Relaxed surfaces of KCo4Sb12 (Im-3)

Miller indices refer to the conventional cell with roughly a = 9.1 Å. A slab's termination, or an adsorbate's site, needn't be the most stable one. Unless it was free, the lattice is the bulk crystal's, which may come from another functional.

A (100) slab (12 Co, 3 K and 36 Sb atoms), relaxed in PBEsol with the first 17 atoms held:
51
Lattice="9.0647 0 0 0 9.0647 0 0 0 27.6892" pbc="T T F"
Sb 0 1.468 12.322
Sb 1.477 4.532 12.312
Sb 7.587 4.532 12.312
Sb 0 7.597 12.322
Co 2.266 2.266 13.111
Co 6.799 2.266 13.111
Co 2.266 6.799 13.111
Co 6.799 6.799 13.111
Sb 3.055 0 13.909
Sb 6.01 0 13.909
Sb 4.532 3.064 13.899
Sb 4.532 6 13.899
K 0 0 15.377
Sb 1.468 3.055 15.377
Sb 7.597 3.055 15.377
Sb 1.468 6.01 15.377
Sb 7.597 6.01 15.377
Sb 3.041 0 7.901
Sb 6.023 0 7.901
Sb 4.532 3.103 7.976
Sb 4.532 5.962 7.976
Co 2.345 2.22 8.718
Co 6.72 2.22 8.718
Co 2.345 6.845 8.718
Co 6.72 6.845 8.718
Sb 0 1.462 9.291
Sb 1.482 4.532 9.251
Sb 7.583 4.532 9.251
Sb 0 7.602 9.291
Sb 3.074 1.458 10.902
Sb 5.99 1.458 10.902
Sb 3.074 7.607 10.902
Sb 5.99 7.607 10.902
K 4.532 4.532 10.974
Sb 3.066 0 16.914
Sb 5.999 0 16.914
Sb 4.532 3.071 16.916
Sb 4.532 5.994 16.916
Co 2.26 2.255 17.62
Co 6.804 2.255 17.62
Co 2.26 6.809 17.62
Co 6.804 6.809 17.62
Sb 0 1.406 18.319
Sb 0 7.659 18.319
Sb 1.433 4.532 18.454
Sb 7.631 4.532 18.454
Sb 3.041 1.457 19.906
Sb 6.024 1.457 19.906
Sb 3.041 7.608 19.906
Sb 6.024 7.608 19.906
K 4.532 4.532 20.571

A (110) slab (8 Co, 2 K and 24 Sb atoms), relaxed in PBEsol with the first 12 atoms held:
34
Lattice="7.8502 0 0 -2.6167 7.4013 0 0 0 27.3415" pbc="T T F"
Co 1.308 1.85 12.107
Sb 1.7 4.349 12.1
Co 3.925 5.551 12.107
Sb -1.7 6.753 12.114
Sb 5.239 0.049 13.152
Sb 6.934 2.446 13.152
Sb -0.006 5.555 14.19
Sb 2.611 1.895 14.274
Sb 4.317 4.308 14.274
K 0 0 15.312
Co 3.925 0 15.312
Co -1.308 3.701 15.312
K 1.899 4.208 7.326
Sb 1.848 0.518 7.817
Sb 5.361 5.486 7.817
Sb 5.309 1.797 8.143
Co 3.956 0.053 9.056
Co 6.502 3.654 9.056
Sb 0.158 1.768 9.854
Sb 3.62 6.663 9.854
Sb 0.043 5.521 9.965
Sb 3.513 1.308 11.091
Sb 5.171 3.653 11.091
Sb 0.898 3.132 16.32
Sb 2.58 5.511 16.32
Sb 5.286 1.813 16.545
Sb -1.651 4.929 17.523
Sb 0.036 7.315 17.523
Co 1.337 1.872 18.321
Co 3.915 5.517 18.321
Sb 7.157 0.49 18.442
Sb 3.452 3.11 18.512
Sb 0.115 3.678 19.515
Sb 1.804 6.067 19.515

A (310) slab (16 Co, 4 K and 48 Sb atoms), relaxed in PBEsol with the first 19 atoms held:
68
Lattice="9.0647 0 0 -4.5323 14.3325 0 0 0 27.9981" pbc="T T F"
Co 2.266 0 12.544
Co 6.799 0 12.544
Sb 4.532 5.3 13.469
Sb -1.477 10.073 13.513
Sb 1.477 10.073 13.513
Sb 0 0.496 13.551
Sb -1.468 6.699 13.946
Sb 1.468 6.699 13.946
Sb 3.064 1.9 14.009
Sb 6 1.9 14.009
Co 2.266 4.3 13.977
Co 6.799 4.3 13.977
K 4.532 11.466 13.977
Sb 4.532 8.104 14.404
Sb -1.477 12.859 14.441
Sb 1.477 12.859 14.441
Sb 0 3.299 14.485
Co -2.266 8.6 15.41
Co 2.266 8.6 15.41
K 0 8.861 7.818
Sb 3.07 7.104 7.877
Sb 5.995 7.104 7.877
Sb -3.089 9.95 8.717
Sb 3.089 9.95 8.717
Sb 0 5.282 9.032
K 4.532 2.825 9.209
Co 2.183 5.834 9.812
Co 6.882 5.834 9.812
Sb 1.481 1.385 10.586
Sb 7.584 1.385 10.586
Sb 4.532 6.121 10.609
Sb 0 11.144 10.767
Co -2.28 10.08 11.125
Co 2.28 10.08 11.125
Sb -1.446 7.719 11.153
Sb 1.446 7.719 11.153
Sb -3.136 12.42 11.19
Sb 3.136 12.42 11.19
Sb 4.532 9.017 11.538
Sb 0 13.922 11.45
Sb 1.533 4.131 11.577
Sb 7.532 4.131 11.577
Sb 3.077 4.341 16.33
Sb 5.988 4.341 16.33
Sb 4.532 13.818 16.496
Sb 0 9.088 16.565
K 0 5.674 16.669
Co -2.224 12.85 16.742
Co 2.224 12.85 16.742
Sb 3.072 0.905 16.865
Sb 5.992 0.905 16.865
Sb -3.065 10.503 16.92
Sb 3.065 10.503 16.92
Sb 3.082 7.144 17.253
Sb 5.982 7.144 17.253
Sb 0 2.279 17.373
Sb 0 11.997 17.369
Co 2.316 2.92 18.148
Co 6.749 2.92 18.148
Sb 4.532 3.288 19.157
Sb 0 7.713 19.257
Co 2.316 6.994 19.548
Co 6.748 6.994 19.548
Sb -1.428 4.679 19.6
Sb 1.428 4.679 19.6
Sb 3.086 9.364 19.645
Sb 5.979 9.364 19.645
Sb 4.532 6.076 20.114

A (301) slab (16 Co, 4 K and 48 Sb atoms), relaxed in PBEsol with the first 27 atoms held:
68
Lattice="9.0647 0 0 4.5323 14.3325 0 0 0 27.0892" pbc="T T F"
Sb 4.532 2.359 11.575
Sb 4.532 11.892 11.638
Sb 7.597 8.631 12.108
Sb 10.533 8.631 12.108
Sb 3.055 5.269 12.535
Sb 6.01 5.269 12.535
Sb 1.477 0.464 12.616
Sb 7.587 0.464 12.616
Co 2.266 2.867 12.576
Co 6.799 2.867 12.576
Sb 7.597 11.434 13.043
Sb 10.533 11.434 13.043
Sb 4.532 8.173 13.513
Sb 9.065 3.374 13.576
K 4.532 0 14.009
Co 2.266 7.166 14.009
Co 6.799 7.166 14.009
Sb 4.532 10.958 14.441
Sb 9.065 6.159 14.505
Sb 3.064 2.898 14.975
Sb 6 2.898 14.975
Co 6.799 11.466 15.442
Co 11.331 11.466 15.442
Sb 6.01 13.868 15.401
Sb 12.12 13.868 15.401
Sb 7.587 9.064 15.483
Sb 10.542 9.064 15.483
K 4.532 11.2 7.777
Sb 9.065 5.147 7.963
Co 2.234 4.315 8.554
Co 6.83 4.315 8.554
Sb 4.532 3.528 8.796
Sb 9.065 7.955 8.813
Sb 6.016 14.259 9.219
Sb 12.113 14.259 9.219
Sb 3.046 6.309 9.676
Sb 6.019 6.309 9.676
Sb 7.613 11 9.684
Sb 10.516 11 9.684
Co 6.883 8.645 9.8
Co 11.247 8.645 9.8
Sb 1.453 2.733 10.193
Sb 7.612 2.733 10.193
Sb 4.532 9.146 10.626
Sb 9.065 13.933 10.718
Co 6.806 12.901 11.186
Co 11.323 12.901 11.186
K 9.065 5.665 11.252
Sb 3.086 5.708 15.847
Sb 5.978 5.708 15.847
Sb 9.065 2.447 16.449
Sb 9.065 12.058 16.38
Co 2.27 1.424 16.84
Co 6.795 1.424 16.84
K 4.532 8.692 16.999
Sb 4.532 0.391 17.237
Sb 9.065 5.275 17.428
Sb 6.038 11.573 17.847
Sb 12.091 11.573 17.847
Co 2.366 5.749 18.156
Co 6.699 5.749 18.156
Sb 3.069 3.336 18.329
Sb 5.996 3.336 18.329
Sb 7.613 8.084 18.281
Sb 10.516 8.084 18.281
Sb 1.47 0.008 18.772
Sb 7.595 0.008 18.772
Sb 4.532 6.052 19.134
